Relaxed point defects in ScBi (Fm-3m)

Each is one defect in a periodic cell, named by the atoms that it adds and removes. Nearby atoms may have rearranged, and its site needn't be the most stable one. Unless it was free, the lattice is the bulk crystal's, which may come from another functional.

One interstitial H atom (Bi16HSc16), relaxed in r2SCAN+rVV10 with the lattice free:
33
Lattice="-5.9386 5.9868 5.9868 -5.9868 -5.9868 5.9386 5.9868 -5.9386 5.9868" pbc="T T T"
Sc 0.013 -2.977 2.986
Sc -2.98 -2.826 5.937
Bi -2.973 0.152 5.944
Bi 0.03 -2.96 5.976
Bi -2.751 -5.741 6.166
Bi -5.959 -5.976 8.832
Sc 0.013 -8.921 8.93
Sc 3.018 -6.024 8.945
Bi 0.03 -5.931 8.947
Bi 3.065 -3.055 8.852
Sc -5.931 -2.977 8.93
Bi -2.941 -2.96 8.947
Bi -6.023 0.011 8.945
Sc -3.034 0.028 8.945
Bi -0.064 0.074 8.852
Sc 0.059 -2.931 8.976
Sc -2.98 -5.97 9.081
Sc -9.086 -0.151 9.184
H -10.176 -1.241 10.667
Sc -2.969 -8.949 11.821
Sc -5.959 -5.959 11.821
Sc -9.086 -2.723 11.756
Sc -11.658 -0.151 11.756
Bi 0.028 -9.014 11.918
Sc 0.028 -6.024 11.935
Bi -6.023 -2.962 11.918
Sc -3.034 -2.962 11.935
Sc -5.774 0.017 11.924
Bi -2.796 0.024 11.931
Bi -0.064 -3.055 11.981
Bi -2.973 -5.963 12.059
Bi -8.924 -2.962 14.819
Bi -2.937 -3.027 14.932
